Ca3Al2S5Se (R3)

This crystal was modelled from Zn3Al2S5Se (R3; itself a constructed crystal) by replacing Zn by Ca.

Method
VASP relaxed the cell in HSE06, with PBE PAW potentials (Al, S, Ca_sv, Se), a 450 eV cutoff, Gaussian smearing of 0.02 eV, 25% exact exchange screened at 0.2 1/Å, and energies, forces and stresses corrected to twice the k-points along each axis by r2SCAN's change. A copy was also relaxed with r2SCAN (VASP) and the machine-learned potential SevenNet-l3i5.

Computing times, on virtual CPUs of a shared Intel Xeon server
Method | k-points | One run
HSE06 (VASP) | 3×3×3 | 4.4 min on 8 CPUs
r2SCAN (VASP) | 5×5×5 | 4.4 min on 4 CPUs
r2SCANh (VASP) | 3×3×3 | 2.4 min on 12 CPUs
SevenNet-l3i5 | n/a | under 1 s on 1 CPU
One run is the wall time to compute the 11-atom cell from scratch, at fixed geometry with those k-points, plus any analysis of its bands, orbitals and charges, which differs between methods. Semilocal runs correct the energies, forces and stresses of HSE06 (VASP) for a coarse k-mesh, and a single run's time leaves them out.

An atom moved by 1.8 Å as the cell relaxed, so its bonds may not be those that it was built with. The formation energy's elemental references include the S8 molecule. The HSE06 k-mesh is coarse, which can put its gap about 0.05 eV off.

Structure
data_Ca3Al2S5Se
_symmetry_space_group_name_H-M 'R3'
_symmetry_Int_Tables_number 146
_cell_length_a 7.108
_cell_length_b 7.108
_cell_length_c 19.296
_cell_angle_alpha 90
_cell_angle_beta 90
_cell_angle_gamma 120
loop_
_atom_site_label
_atom_site_fract_x
_atom_site_fract_y
_atom_site_fract_z
Al1 0 0 0.1698
Al2 0 0 0.502
S1 0 0 0.2833
S2 0 0 0.6159
S3 0.2572 0.3334 0.1221
Ca1 0.3218 0.0051 0.0127
Se1 0 0 0.9353

Properties
Band gap (eV): HSE06 gives 3.05, r2SCAN gives 2.56
Formation energy (eV/atom): HSE06 gives −1.621, r2SCAN gives −1.726, SevenNet-l3i5 gives −1.487
Volume per atom (Å³): HSE06 gives 25.59, r2SCAN gives 25.19, SevenNet-l3i5 gives 26.57
Harmonic-mean electron mass (m_e): r2SCAN gives 0.420

In HSE06 the valence edge is mainly Se p; the conduction edge is mainly Al s and S s. AK13 in the program VASP disagrees on the harmonic-mean electron mass, giving 1.019 m_e.

Stability
At 0 K, SevenNet-l3i5 finds it unstable against strain.